Relaxed structures: P-43m Cu3VSe4(110) on F-43m SiC(110)

1 cell of Cu3VSe4(110) on 3 of SiC(110), with [001] along [1-1-2]; the film is strained by −3.9% and −3.9% in the plane and +3.3% along its normal. The learned potential PET-MAD placed the film on the substrate, for up to three pairs of terminations. DFT then relaxed up to 6 Å on each side of the interface, with the rest of the substrate held and the rest of the film rigid, and the same atoms of each slab alone.

The interface (36 C, 18 Cu, 24 Se, 36 Si and 6 V atoms), relaxed in r2SCAN+rVV10:
120
Lattice="3.0762 4.3503 0 -6.1523 4.3503 0 0 0 56" pbc="T T F"
C -0.002 1.129 6.537
C -3.079 5.479 6.537
C -0.002 5.479 6.537
Si -1.542 1.952 6.774
Si -4.618 6.303 6.774
Si -1.542 6.303 6.774
Si -0.001 0.003 8.006
C -4.616 3.291 8.044
C -1.54 3.291 8.044
C 1.536 3.291 8.044
Si -3.077 4.353 8.006
Si -0.001 4.353 8.006
C -0.002 1.084 9.588
Si -1.539 2.173 9.614
Si 1.537 2.173 9.614
C -3.078 5.435 9.588
C -0.002 5.435 9.588
Si -1.539 6.523 9.614
Si -0.001 0.002 11.129
C -4.616 3.267 11.133
C -1.54 3.267 11.133
C 1.536 3.267 11.133
Si -3.077 4.353 11.129
Si -0.001 4.353 11.129
C 0 1.088 12.668
Si -1.538 2.175 12.668
Si 1.538 2.175 12.668
C -3.076 5.438 12.668
C 0 5.438 12.668
Si -1.538 6.525 12.668
Si 0 0 14.206
C -4.614 3.263 14.206
C -1.538 3.263 14.206
C 1.538 3.263 14.206
Si -3.076 4.35 14.206
Si 0 4.35 14.206
C 0 1.088 15.744
Si -1.538 2.175 15.744
Si 1.538 2.175 15.744
C -3.076 5.438 15.744
C 0 5.438 15.744
Si -1.538 6.525 15.744
Si 0 0 17.282
C -4.614 3.263 17.282
C -1.538 3.263 17.282
C 1.538 3.263 17.282
Si -3.076 4.35 17.282
Si 0 4.35 17.282
C 0 1.09 18.821
Si -1.54 2.175 18.818
Si 1.537 2.18 18.828
C -3.076 5.444 18.821
C 0 5.435 18.825
Si -1.535 6.528 18.823
Si -3.078 4.347 20.343
Si -3.073 8.692 20.35
C -1.542 3.258 20.351
C 1.54 3.253 20.37
Si 0 4.343 20.365
C -1.536 7.607 20.361
C 0.003 1.113 21.906
Si -1.543 2.157 21.892
C -0.004 5.442 21.918
C -3.064 5.468 21.914
Si -1.525 6.532 21.942
Si 1.539 2.189 21.966
Si -3.078 4.162 23.204
Si -3.093 8.526 23.243
C -4.613 3.325 23.403
C -1.528 3.254 23.391
C 1.541 3.288 23.448
Si 0.019 4.238 23.369
Cu -1.41 2.174 25
Se -0.608 5.484 25.354
Se -0.287 1.697 27.03
Cu -1.015 3.97 27.159
Se -3.387 3.993 27.313
V 0.457 6.182 27.303
Cu -0.965 0.769 29.212
Se -0.247 4.994 29.189
Cu -4.049 2.894 29.296
Se -3.327 7.233 29.319
Se -0.295 1.832 31.259
Se -3.294 3.951 31.259
Cu -4.099 6.159 31.261
V -2.565 8.323 31.26
Se -3.323 7.244 33.209
Cu -0.973 0.779 33.285
Cu -4.049 2.954 33.284
Se -0.246 5.068 33.363
Se -0.218 1.775 35.31
Se -3.371 4.008 35.31
Cu -1.023 3.984 35.311
V 0.511 6.147 35.311
Cu -0.973 0.778 37.335
Cu -4.049 2.954 37.336
Se -0.247 5.068 37.259
Se -3.322 7.243 37.413
Se -0.295 1.832 39.36
Se -3.294 3.951 39.36
Cu -4.099 6.159 39.362
V -2.565 8.323 39.361
Se -3.323 7.244 41.31
Cu -0.973 0.779 41.386
Cu -4.049 2.954 41.385
Se -0.246 5.068 41.464
Se -0.218 1.775 43.411
Se -3.371 4.008 43.411
Cu -1.023 3.984 43.412
V 0.511 6.147 43.412
Cu -4.084 2.954 45.421
Se -0.247 5.074 45.352
Cu -0.958 0.83 45.465
Se -3.361 7.264 45.562
Se -3.221 3.959 47.394
Se -0.321 1.791 47.543
V -5.644 4.017 47.475
Cu -4.099 6.18 47.549
Cu -1.102 6.859 48.893
Se -3.269 7.303 49.459

The strained slab of P-43m Cu3VSe4(110) alone (18 Cu, 24 Se and 6 V atoms), relaxed in r2SCAN+rVV10:
48
Lattice="3.0762 4.3503 0 -6.1523 4.3503 0 0 0 38.4" pbc="T T F"
Se -0.212 5.091 7.085
Cu 2.011 4.855 7.497
Se -3.391 3.919 8.999
Cu -1.023 3.959 8.993
V 0.504 6.135 9.078
Se -0.151 1.747 9.177
Se -0.307 5.035 10.991
Cu -1.038 0.734 11.136
Cu -4.042 2.957 11.069
Se -3.329 7.213 11.185
Se -0.297 1.803 13.122
Se -3.296 3.921 13.123
Cu -4.101 6.129 13.124
V -2.567 8.293 13.123
Cu -0.975 0.75 15.149
Cu -4.051 2.924 15.147
Se -3.325 7.214 15.072
Se -0.248 5.038 15.226
Se -0.22 1.746 17.173
Se -3.373 3.978 17.173
Cu -1.024 3.954 17.174
V 0.509 6.118 17.174
Se -0.249 5.039 19.122
Cu -0.975 0.749 19.198
Cu -4.051 2.925 19.199
Se -3.324 7.213 19.276
Se -0.297 1.803 21.223
Se -3.296 3.921 21.224
Cu -4.101 6.129 21.225
V -2.567 8.293 21.224
Cu -0.975 0.75 23.25
Cu -4.051 2.924 23.248
Se -3.325 7.214 23.173
Se -0.248 5.038 23.327
Se -0.22 1.746 25.274
Se -3.373 3.978 25.274
Cu -1.024 3.954 25.275
V 0.509 6.118 25.275
Se -0.248 5.044 27.215
Cu -0.96 0.801 27.328
Cu -4.086 2.925 27.284
Se -3.363 7.235 27.426
Se -3.223 3.93 29.257
V -2.57 8.338 29.338
Se -0.322 1.761 29.406
Cu -4.101 6.15 29.412
Cu -1.104 6.829 30.756
Se -3.271 7.274 31.322
